Relaxed structures from a DFT study of the gas-phase oxidative addition Ir(acac) + HI → IrH(acac)I; acac: acetylacetonate

They can include metastable forms and fragments. Learned potentials proposed many of the starting structures.

A free molecule (5 C, 8 H, 1 I, 1 Ir and 2 O atoms, singlet), relaxed in ωB97X-D3(BJ):
17
pbc="F F F"
Ir -1.199 1.868 1.113
C 2.742 0.242 0.402
H 3.175 1.141 -0.064
H 3.099 -0.651 -0.126
H 3.087 0.216 1.447
C 1.24 0.356 0.381
O 0.767 1.354 1.007
C 0.465 -0.61 -0.292
H 0.992 -1.42 -0.796
C -0.928 -0.634 -0.325
C -1.658 -1.753 -1.019
H -0.969 -2.496 -1.438
H -2.336 -2.242 -0.302
H -2.281 -1.331 -1.823
O -1.727 0.229 0.2
H -1.111 2.711 -0.156
I -3.359 3.018 1.791

The reactants' complex (5 C, 8 H, 1 I, 1 Ir and 2 O atoms, singlet), relaxed in ωB97X-D3(BJ):
17
pbc="F F F"
Ir -0.919 2.118 0.372
C -0.128 -1.752 1.816
H 0.341 -1.462 2.769
H 0.407 -2.614 1.396
H -1.168 -2.041 2.035
C -0.124 -0.57 0.879
O -0.753 0.445 1.346
C 0.527 -0.66 -0.359
H 1.011 -1.609 -0.588
C 0.614 0.352 -1.332
C 1.348 0.098 -2.624
H 0.659 0.25 -3.468
H 1.765 -0.917 -2.673
H 2.162 0.832 -2.728
O 0.108 1.517 -1.223
I -2.136 3.166 2.316
H -3.714 2.847 2.066
